Relaxed crystal structures

TlPO2F2 (Cmcm), relaxed in r2SCAN+rVV10:
{"group": "Cmcm", "cell": {"a": 6.282, "b": 7.471, "c": 8.267}, "sites": [["Tl", "4a", 0, 0, 0], ["P", "4c", 0, 0.5077, 0.25], ["O", "8g", 0.2067, 0.6028, 0.25], ["F", "8f", 0, 0.3687, 0.1072]]}

Tl8RuP7O16F16 (Amm2), relaxed in r2SCAN+rVV10:
{"group": "Amm2", "cell": {"a": 8.238, "b": 12.632, "c": 15.002}, "sites": [["Tl", "4c", 0.2383, 0, 0.9999], ["Tl", "4c", 0.2602, 0, 0.495], ["Tl", "8f", 0.2555, 0.2476, 0.2453], ["Ru", "2a", 0, 0, 0.2587], ["P", "2a", 0, 0, 0.7436], ["P", "4d", 0, 0.2596, 0.0042], ["O", "4d", 0, 0.117, 0.317], ["O", "4d", 0, 0.1034, 0.7898], ["O", "4d", 0, 0.1845, 0.0795], ["O", "4d", 0, 0.3761, 0.018], ["F", "4c", 0.1581, 0, 0.1662], ["F", "4c", 0.1441, 0, 0.6742], ["F", "8f", 0.1419, 0.2308, 0.9384], ["P", "2b", 0.5, 0, 0.2379], ["P", "2b", 0.5, 0, 0.7484], ["P", "4e", 0.5, 0.2426, 0.9926], ["O", "4e", 0.5, 0.1034, 0.1915], ["O", "4e", 0.5, 0.103, 0.7014], ["O", "4e", 0.5, 0.1275, 0.9735], ["O", "4e", 0.5, 0.3235, 0.9214], ["F", "4c", 0.3574, 0, 0.3082], ["F", "4c", 0.3562, 0, 0.8172], ["F", "8f", 0.358, 0.2676, 0.0597]]}

Tl8RuP7O16F16 (Amm2), relaxed in r2SCAN+rVV10:
{"group": "Amm2", "cell": {"a": 8.748, "b": 11.977, "c": 15.182}, "sites": [["Tl", "4c", 0.2554, 0, 0.938], ["Tl", "4c", 0.2777, 0, 0.4999], ["Tl", "8f", 0.2429, 0.2376, 0.2214], ["Ru", "2a", 0, 0, 0.1298], ["P", "2a", 0, 0, 0.7398], ["P", "4d", 0, 0.2407, -0.007], ["O", "4d", 0, 0.1148, 0.2036], ["O", "4d", 0, 0.108, 0.7873], ["O", "4d", 0, 0.1191, 0.0154], ["O", "4d", 0, 0.3282, 0.0608], ["F", "4c", 0.2211, 0, 0.1179], ["F", "4c", 0.1337, 0, 0.6708], ["F", "8f", 0.134, 0.2606, 0.9262], ["P", "2b", 0.5, 0, 0.242], ["P", "2b", 0.5, 0, 0.698], ["P", "4e", 0.5, 0.2417, 0.9746], ["O", "4e", 0.5, 0.1099, 0.1978], ["O", "4e", 0.5, 0.1075, 0.65], ["O", "4e", 0.5, 0.1503, 0.9089], ["O", "4e", 0.5, 0.3609, 0.9482], ["F", "4c", 0.3623, 0, 0.3096], ["F", "4c", 0.3669, 0, 0.767], ["F", "8f", 0.3641, 0.2213, 0.04]]}

Tl7MoP8O16F16 (C2/m), relaxed in r2SCAN+rVV10:
{"group": "C2/m", "cell": {"a": 15.028, "b": 12.658, "c": 8.164, "beta": 91.04}, "sites": [["Mo", "2a", 0, 0, 0], ["Tl", "2b", 0, 0.5, 0], ["Tl", "2c", 0, 0, 0.5], ["Tl", "2d", 0, 0.5, 0.5], ["Tl", "4e", 0.25, 0.25, 0], ["Tl", "4f", 0.25, 0.25, 0.5], ["P", "4i", 0.2501, 0, 0.2512], ["P", "4i", 0.7536, 0, 0.2502], ["P", "8j", 0.0059, 0.2283, 0.2334], ["O", "8j", 0.2956, 0.1034, 0.2567], ["O", "8j", 0.8007, 0.1026, 0.2508], ["O", "8j", 0.0188, 0.1144, 0.1899], ["O", "8j", 0.0831, 0.2976, 0.261], ["F", "4i", 0.1833, 0, 0.1002], ["F", "4i", 0.1765, 0, 0.3881], ["F", "4i", 0.6827, 0, 0.1056], ["F", "4i", 0.685, 0, 0.3938], ["F", "8j", 0.9382, 0.2758, 0.106], ["F", "8j", 0.9431, 0.23, 0.3834]]}

Tl6HgMoP8O16F16 (C2/m), relaxed in r2SCAN+rVV10:
{"group": "C2/m", "cell": {"a": 15.275, "b": 12.176, "c": 8.386, "beta": 91.67}, "sites": [["Mo", "2a", 0, 0, 0], ["Tl", "2b", 0, 0.5, 0], ["Hg", "2c", 0, 0, 0.5], ["Tl", "2d", 0, 0.5, 0.5], ["Tl", "4e", 0.25, 0.25, 0], ["Tl", "4f", 0.25, 0.25, 0.5], ["P", "4i", 0.2597, 0, 0.2553], ["P", "4i", 0.7459, 0, 0.2471], ["P", "8j", 0.0015, 0.2374, 0.2244], ["O", "8j", 0.3067, 0.1063, 0.261], ["O", "8j", 0.7912, 0.1071, 0.2463], ["O", "8j", 0.032, 0.128, 0.1689], ["O", "8j", 0.0636, 0.3279, 0.2594], ["F", "4i", 0.1952, 0, 0.1055], ["F", "4i", 0.1885, 0, 0.3858], ["F", "4i", 0.6752, 0, 0.1052], ["F", "4i", 0.6798, 0, 0.388], ["F", "8j", 0.9311, 0.2787, 0.0977], ["F", "8j", 0.9404, 0.2237, 0.3674]]}

KTl6MoP8O16F16 (C2/m), relaxed in r2SCAN+rVV10:
{"group": "C2/m", "cell": {"a": 15.16, "b": 12.287, "c": 8.242, "beta": 91.95}, "sites": [["Mo", "2a", 0, 0, 0], ["K", "2b", 0, 0.5, 0], ["Tl", "2c", 0, 0, 0.5], ["Tl", "2d", 0, 0.5, 0.5], ["Tl", "4e", 0.25, 0.25, 0], ["Tl", "4f", 0.25, 0.25, 0.5], ["P", "4i", 0.2558, 0, 0.2528], ["P", "4i", 0.7464, 0, 0.249], ["P", "8j", 0.0009, 0.2433, 0.2392], ["O", "8j", 0.303, 0.1053, 0.2585], ["O", "8j", 0.793, 0.1056, 0.2506], ["O", "8j", 0.0392, 0.133, 0.2184], ["O", "8j", 0.0541, 0.3438, 0.2548], ["F", "4i", 0.1897, 0, 0.1022], ["F", "4i", 0.1848, 0, 0.3881], ["F", "4i", 0.6757, 0, 0.1039], ["F", "4i", 0.6798, 0, 0.3913], ["F", "8j", 0.9302, 0.262, 0.0978], ["F", "8j", 0.936, 0.2381, 0.3835]]}

Tl6HgTcP8O16F16 (C2/m), relaxed in r2SCAN+rVV10:
{"group": "C2/m", "cell": {"a": 15.143, "b": 12.332, "c": 8.315, "beta": 92.22}, "sites": [["Tc", "2a", 0, 0, 0], ["Tl", "2b", 0, 0.5, 0], ["Hg", "2c", 0, 0, 0.5], ["Tl", "2d", 0, 0.5, 0.5], ["Tl", "4e", 0.25, 0.25, 0], ["Tl", "4f", 0.25, 0.25, 0.5], ["P", "4i", 0.2529, 0, 0.2512], ["P", "4i", 0.7504, 0, 0.2466], ["P", "8j", 0.0025, 0.2435, 0.2289], ["O", "8j", 0.3002, 0.105, 0.256], ["O", "8j", 0.7963, 0.1057, 0.2452], ["O", "8j", 0.0337, 0.1354, 0.1753], ["O", "8j", 0.0639, 0.3345, 0.2638], ["F", "4i", 0.1863, 0, 0.1], ["F", "4i", 0.1825, 0, 0.3834], ["F", "4i", 0.6783, 0, 0.1037], ["F", "4i", 0.6849, 0, 0.3891], ["F", "8j", 0.9311, 0.2831, 0.0991], ["F", "8j", 0.9402, 0.2306, 0.3717]]}

Tl7RuP8O16F16 (C2/m), relaxed in r2SCAN+rVV10:
{"group": "C2/m", "cell": {"a": 15.204, "b": 12.29, "c": 8.196, "beta": 91.74}, "sites": [["Ru", "2a", 0, 0, 0], ["Tl", "2b", 0, 0.5, 0], ["Tl", "2c", 0, 0, 0.5], ["Tl", "2d", 0, 0.5, 0.5], ["Tl", "4e", 0.25, 0.25, 0], ["Tl", "4f", 0.25, 0.25, 0.5], ["P", "4i", 0.2536, 0, 0.2511], ["P", "4i", 0.7487, 0, 0.2513], ["P", "8j", 0.0007, 0.2393, 0.237], ["O", "8j", 0.3009, 0.1052, 0.2563], ["O", "8j", 0.7948, 0.1058, 0.254], ["O", "8j", 0.0367, 0.1284, 0.2116], ["O", "8j", 0.0564, 0.3374, 0.2573], ["F", "4i", 0.1871, 0, 0.1013], ["F", "4i", 0.1835, 0, 0.3888], ["F", "4i", 0.6797, 0, 0.1035], ["F", "4i", 0.6803, 0, 0.3919], ["F", "8j", 0.9301, 0.2628, 0.0977], ["F", "8j", 0.9365, 0.2341, 0.3835]]}

Tl7ReP8O16F16 (C2/m), relaxed in r2SCAN+rVV10:
{"group": "C2/m", "cell": {"a": 15.024, "b": 12.553, "c": 8.235, "beta": 90.16}, "sites": [["Re", "2a", 0, 0, 0], ["Tl", "2b", 0, 0.5, 0], ["Tl", "2c", 0, 0, 0.5], ["Tl", "2d", 0, 0.5, 0.5], ["Tl", "4e", 0.25, 0.25, 0], ["Tl", "4f", 0.25, 0.25, 0.5], ["P", "4i", 0.2541, 0, 0.2509], ["P", "4i", 0.7527, 0, 0.2505], ["P", "8j", 0.0027, 0.2494, 0.2477], ["O", "8j", 0.3013, 0.1034, 0.2524], ["O", "8j", 0.7998, 0.1035, 0.2505], ["O", "8j", 0.0481, 0.1446, 0.2416], ["O", "8j", 0.0519, 0.3515, 0.2523], ["F", "4i", 0.1861, 0, 0.1054], ["F", "4i", 0.1836, 0, 0.3919], ["F", "4i", 0.683, 0, 0.1074], ["F", "4i", 0.6838, 0, 0.394], ["F", "8j", 0.9329, 0.2547, 0.1055], ["F", "8j", 0.9345, 0.2476, 0.392]]}

Tl7TcP8O16F16 (C2/m), relaxed in r2SCAN+rVV10:
{"group": "C2/m", "cell": {"a": 15.246, "b": 12.334, "c": 8.196, "beta": 91.53}, "sites": [["Tc", "2a", 0, 0, 0], ["Tl", "2b", 0, 0.5, 0], ["Tl", "2c", 0, 0, 0.5], ["Tl", "2d", 0, 0.5, 0.5], ["Tl", "4e", 0.25, 0.25, 0], ["Tl", "4f", 0.25, 0.25, 0.5], ["P", "4i", 0.2555, 0, 0.253], ["P", "4i", 0.7474, 0, 0.2515], ["P", "8j", 0.0013, 0.2392, 0.2364], ["O", "8j", 0.3024, 0.105, 0.2583], ["O", "8j", 0.7931, 0.1056, 0.2543], ["O", "8j", 0.0377, 0.1294, 0.2056], ["O", "8j", 0.0569, 0.3365, 0.2593], ["F", "4i", 0.1893, 0, 0.1034], ["F", "4i", 0.1848, 0, 0.3903], ["F", "4i", 0.6788, 0, 0.1036], ["F", "4i", 0.6789, 0, 0.392], ["F", "8j", 0.9306, 0.2642, 0.0988], ["F", "8j", 0.9376, 0.2306, 0.383]]}
